Crystal record: LiAgAuTaTe4 (P222)

LiAgAuTaTe4 was modelled from Ag2CuTaTe4 (P-42m; itself a constructed crystal) by replacing 50% of the Ag by Li in an ordered pattern, then replacing Cu by Au.

r2SCAN: meta-GGA DFT (VASP), gave the structure
HSE06: hybrid DFT (VASP), at the r2SCAN geometry
PBEsol: plane-wave DFT (VASP), relaxed for itself
PET-OMAD-S: machine-learned potential, relaxed for itself

Computing times, on virtual CPUs of a shared Intel Xeon server
Method | k-points | One run
r2SCAN (VASP) | 6×6×6 | not given
r2SCAN (GPAW) | 6×6×6 | 3.3 min on 8 CPUs
PBEsol (VASP) | 6×6×6 | not given
DD-PBE0 (VASP) | 3×3×4 | not given
HSE06 (VASP) | 6×6×6 | not given
PET-OMAD-S | n/a | under 1 s on 1 CPU
One run is the wall time to compute the 8-atom cell from scratch, at fixed geometry with those k-points, plus any analysis of its bands, orbitals and charges, which differs between methods. HSE06 (VASP) takes its exact exchange from every second k-point along each axis. One run of DD-PBE0 (VASP) leaves out the run for its permittivity.

Spin-orbit coupling is left out of the properties listed below, though the crystal holds Te.

data_LiAgAuTaTe4
_symmetry_space_group_name_H-M 'P222'
_symmetry_Int_Tables_number 16
_cell_length_a 6.145
_cell_length_b 6.399
_cell_length_c 6.728
_cell_angle_alpha 90
_cell_angle_beta 90
_cell_angle_gamma 90
loop_
_atom_site_label
_atom_site_fract_x
_atom_site_fract_y
_atom_site_fract_z
Au1 0.5 0.5 0.5
Li1 0 0.5 0
Ag1 0 0 0.5
Te1 0.2417 0.2622 0.2589
Ta1 0 0.5 0.5

Property | r2SCAN | HSE06 | PBEsol | PET-OMAD-S
Band gap (eV) | 1.07 | 1.47 | 0.86 | n/a
Formation energy (eV/atom) | −0.455 | n/a | −0.314 | −0.295
Volume per atom (Å³) | 33.07 | n/a | 31.38 | 31.81
Harmonic-mean electron mass (m_e) | 0.899 | n/a | n/a | n/a

In r2SCAN the gap is indirect; the valence edge is mainly Te p; the conduction edge is mainly Ta d.

At 0 K, PET-OMAD-S finds almost no stiffness against one strain.